Relaxed structures: Pm-3m Ni3Si(111) on Fm-3m NiSi2(111)

4 cells of Ni3Si(111) on 7 of NiSi2(111), with [01-1] along [2-31]; the film is strained by +2.8% and +2.8% in the plane and −1.6% along its normal. The learned potential PET-MAD placed the film on the substrate, for up to three pairs of terminations. DFT then relaxed up to 6 Å on each side of the interface, with the rest of the substrate held and the rest of the film rigid, and the same atoms of each slab alone.

The interface (100 Ni and 80 Si atoms), relaxed in r2SCAN+rVV10:
180
Lattice="-1.9002 9.8737 0 -7.6007 -6.5824 0 0 0 35.84" pbc="T T F"
Si -7.604 -4.384 6.753
Si -5.704 -1.093 6.753
Si -1.903 -1.093 6.753
Si -7.604 2.198 6.753
Si -3.803 2.198 6.753
Si -5.704 5.489 6.753
Si -1.903 5.489 6.753
Ni -5.704 -3.287 7.513
Ni -7.604 0.004 7.513
Ni -3.804 0.004 7.513
Ni -0.004 0.004 7.513
Ni -5.704 3.296 7.513
Ni -1.904 3.296 7.513
Ni -3.804 6.587 7.513
Si -7.604 -2.189 8.233
Si -3.804 -2.189 8.233
Si -5.704 1.102 8.233
Si -1.903 1.102 8.233
Si -7.604 4.393 8.233
Si -3.804 4.393 8.233
Si -1.903 7.684 8.233
Si -5.703 -3.29 9.801
Si -7.603 0.001 9.801
Si -3.803 0.001 9.801
Si -0.003 0.001 9.801
Si -5.703 3.292 9.801
Si -1.903 3.292 9.801
Si -3.803 6.584 9.801
Ni -7.604 -2.193 10.597
Ni -3.803 -2.193 10.597
Ni -5.703 1.099 10.597
Ni -1.903 1.099 10.597
Ni -7.604 4.39 10.597
Ni -3.803 4.39 10.597
Ni -1.903 7.681 10.597
Si -7.603 -4.387 11.347
Si -5.703 -1.096 11.347
Si -1.902 -1.096 11.347
Si -7.603 2.196 11.347
Si -3.802 2.196 11.347
Si -5.703 5.487 11.347
Si -1.902 5.487 11.347
Si -7.605 -2.216 12.905
Si -3.805 -2.202 12.909
Si -5.705 1.095 12.909
Si -1.9 1.09 12.909
Si -7.605 4.383 12.909
Si -3.819 4.39 12.905
Si -1.89 7.683 12.905
Ni -1.903 5.478 13.635
Ni -7.6 -4.417 13.695
Ni -5.713 -1.116 13.654
Ni -1.886 -1.109 13.657
Ni -7.587 2.2 13.694
Ni -3.807 2.201 13.655
Ni -5.721 5.486 13.695
Si -7.605 -0.006 14.443
Si -3.8 -0.012 14.393
Si -1.894 3.28 14.441
Si -3.801 6.563 14.444
Si -5.719 -3.296 14.509
Si -5.686 3.292 14.508
Si -1.896 9.841 14.512
Si -1.904 5.469 15.948
Si -5.724 -1.106 16.008
Si -1.896 -1.134 16.01
Si -3.787 2.194 16.007
Si -7.604 -4.431 16.056
Si -7.581 2.192 16.056
Si -5.73 5.485 16.057
Ni -3.799 -0.015 16.632
Ni -7.603 0.006 16.697
Ni -1.882 3.266 16.695
Ni -3.819 6.553 16.698
Ni -5.762 -3.273 16.803
Ni -5.646 3.31 16.802
Ni -1.899 9.792 16.806
Si -3.867 -2.181 17.439
Si -1.889 1.008 17.442
Si -5.634 1.127 17.439
Si -7.598 4.377 17.538
Si -7.724 -2.097 17.621
Si -3.639 4.422 17.622
Si -1.933 7.496 17.618
Ni -5.938 -1.786 19.175
Ni -1.179 -0.984 19.164
Ni -8.152 -0.464 19.23
Ni -4.273 2.731 19.181
Ni -2.014 3.972 19.226
Ni -3.13 6.315 19.235
Ni -7.132 -5.81 19.322
Ni -5.257 -4.098 19.319
Si -3.811 -0.006 19.303
Ni -6.616 3.296 19.321
Ni -3.423 -2.35 19.534
Ni -6.026 0.838 19.53
Ni -1.96 1.472 19.538
Si -7.582 -3.545 19.636
Si -8.351 1.771 19.636
Si -4.97 5.033 19.631
Si -1.894 5.479 21.204
Ni -7.232 -1.909 21.27
Ni -2.672 -0.939 21.284
Ni -5.181 -0.502 21.294
Ni -3.542 1.445 21.303
Ni -3.724 3.927 21.268
Ni -2.335 7.844 21.271
Ni -6.602 -4.415 21.425
Si -4.782 -2.791 21.383
Ni -7.518 0.533 21.43
Si -0.885 0.542 21.39
Si -5.72 2.24 21.382
Ni -1.471 2.942 21.426
Ni -8.072 3.059 21.422
Ni -6.212 4.635 21.422
Ni -4.31 6.383 21.429
Ni -6.174 -2.959 23.293
Ni -4.176 -1.402 23.284
Si -6.639 -0.573 23.339
Ni -2.394 0.359 23.29
Ni -4.817 1.023 23.289
Ni -7.134 1.945 23.345
Ni -0.437 1.914 23.346
Si -2.869 2.741 23.338
Ni -5.166 3.532 23.289
Ni -0.96 4.393 23.299
Ni -3.309 5.212 23.303
Ni -5.72 6 23.345
Ni -1.427 6.841 23.304
Si -3.784 7.695 23.337
Ni -1.95 9.288 23.29
Si -7.597 4.383 23.419
Ni -7.124 -5.764 25.279
Ni -5.219 -4.119 25.282
Si -7.598 -3.295 25.267
Ni -3.324 -2.473 25.279
Ni -5.697 -1.655 25.282
Ni -8.074 -0.828 25.279
Ni -1.419 -0.828 25.282
Si -3.798 -0.004 25.267
Ni -6.17 0.817 25.282
Si -8.549 1.642 25.267
Ni -1.897 1.636 25.282
Ni -4.274 2.463 25.279
Ni -6.647 3.282 25.282
Ni -2.369 4.109 25.282
Si -4.748 4.933 25.267
Ni -2.847 6.573 25.282
Ni -6.65 -4.39 27.219
Ni -7.13 -1.931 27.218
Ni -2.85 -1.099 27.219
Ni -5.22 -0.283 27.221
Ni -7.6 0.546 27.219
Ni -3.329 1.36 27.218
Ni -8.08 3.006 27.218
Ni -1.42 3.008 27.221
Ni -3.8 3.838 27.219
Ni -6.17 4.653 27.221
Ni -4.28 6.297 27.218
Ni -2.37 7.945 27.221
Si -4.746 -2.742 27.254
Si -0.946 0.549 27.254
Si -5.696 2.195 27.254
Si -1.896 5.486 27.254
Si -6.652 -0.554 29.142
Si -2.851 2.738 29.142
Si -7.602 4.383 29.142
Si -3.801 7.675 29.142
Ni -6.145 -3.012 29.156
Ni -4.278 -1.398 29.162
Ni -2.345 0.279 29.156
Ni -4.767 1.113 29.159
Ni -7.095 1.925 29.156
Ni -0.477 1.893 29.162
Ni -5.228 3.539 29.162
Ni -0.967 4.405 29.159
Ni -3.295 5.216 29.156
Ni -5.717 6.05 29.159
Ni -1.427 6.83 29.162
Ni -1.917 9.341 29.159

The strained slab of Pm-3m Ni3Si(111) alone (72 Ni and 24 Si atoms), relaxed in r2SCAN+rVV10:
96
Lattice="-1.9002 9.8737 0 -7.6007 -6.5824 0 0 0 23.04" pbc="T T F"
Ni -7.14 -5.764 6.646
Ni -3.344 -2.469 6.648
Ni -5.691 -1.653 6.644
Ni -8.095 -0.827 6.648
Ni -1.885 1.64 6.646
Ni -4.291 2.46 6.646
Ni -6.636 3.284 6.646
Ni -2.841 6.576 6.644
Ni -5.222 -4.089 6.653
Si -7.602 -3.291 6.659
Ni -1.422 -0.797 6.654
Si -3.8 -0.001 6.659
Ni -6.175 0.847 6.653
Si -8.551 1.645 6.659
Ni -2.376 4.14 6.653
Si -4.752 4.936 6.659
Ni -6.651 -4.4 8.586
Si -4.753 -2.744 8.56
Ni -7.122 -1.919 8.586
Ni -2.847 -1.109 8.589
Ni -5.234 -0.277 8.583
Ni -7.598 0.537 8.588
Si -0.952 0.547 8.56
Ni -3.32 1.371 8.585
Si -5.703 2.192 8.56
Ni -8.072 3.017 8.585
Ni -1.436 3.017 8.585
Ni -3.802 3.826 8.587
Ni -6.186 4.661 8.586
Si -1.903 5.483 8.56
Ni -4.272 6.308 8.584
Ni -2.384 7.95 8.584
Ni -6.174 -3.025 10.534
Ni -4.283 -1.377 10.533
Ni -2.375 0.268 10.536
Ni -4.758 1.098 10.531
Ni -7.125 1.913 10.535
Ni -0.482 1.914 10.533
Ni -5.233 3.56 10.534
Ni -0.956 4.389 10.533
Ni -3.324 5.203 10.534
Ni -5.706 6.035 10.532
Ni -1.433 6.851 10.533
Ni -1.908 9.326 10.531
Si -6.653 -0.554 10.552
Si -2.853 2.737 10.552
Si -7.604 4.383 10.552
Si -3.803 7.674 10.552
Ni -7.131 -5.766 12.497
Ni -5.226 -4.12 12.5
Si -7.605 -3.296 12.485
Ni -3.33 -2.474 12.497
Ni -5.703 -1.656 12.499
Ni -8.081 -0.829 12.497
Ni -1.426 -0.829 12.5
Si -3.805 -0.005 12.485
Ni -6.176 0.816 12.5
Si -8.555 1.641 12.485
Ni -1.903 1.635 12.499
Ni -4.28 2.462 12.497
Ni -6.653 3.281 12.499
Ni -2.376 4.108 12.5
Si -4.755 4.932 12.485
Ni -2.853 6.572 12.499
Ni -6.657 -4.391 14.437
Ni -7.136 -1.932 14.435
Ni -2.856 -1.1 14.437
Ni -5.227 -0.284 14.439
Ni -7.607 0.545 14.437
Ni -3.336 1.359 14.435
Ni -8.086 3.005 14.435
Ni -1.426 3.007 14.439
Ni -3.807 3.837 14.437
Ni -6.177 4.652 14.439
Ni -4.286 6.296 14.435
Ni -2.376 7.944 14.439
Si -4.753 -2.743 14.471
Si -0.952 0.548 14.471
Si -5.703 2.194 14.471
Si -1.902 5.485 14.471
Ni -6.152 -3.013 16.373
Ni -4.284 -1.399 16.379
Si -6.658 -0.555 16.359
Ni -2.351 0.278 16.373
Ni -4.773 1.112 16.377
Ni -7.102 1.924 16.373
Ni -0.484 1.893 16.379
Si -2.858 2.737 16.359
Ni -5.234 3.538 16.379
Si -7.608 4.382 16.359
Ni -0.973 4.404 16.377
Ni -3.301 5.215 16.373
Ni -5.723 6.049 16.377
Ni -1.434 6.829 16.379
Si -3.808 7.674 16.359
Ni -1.923 9.34 16.377
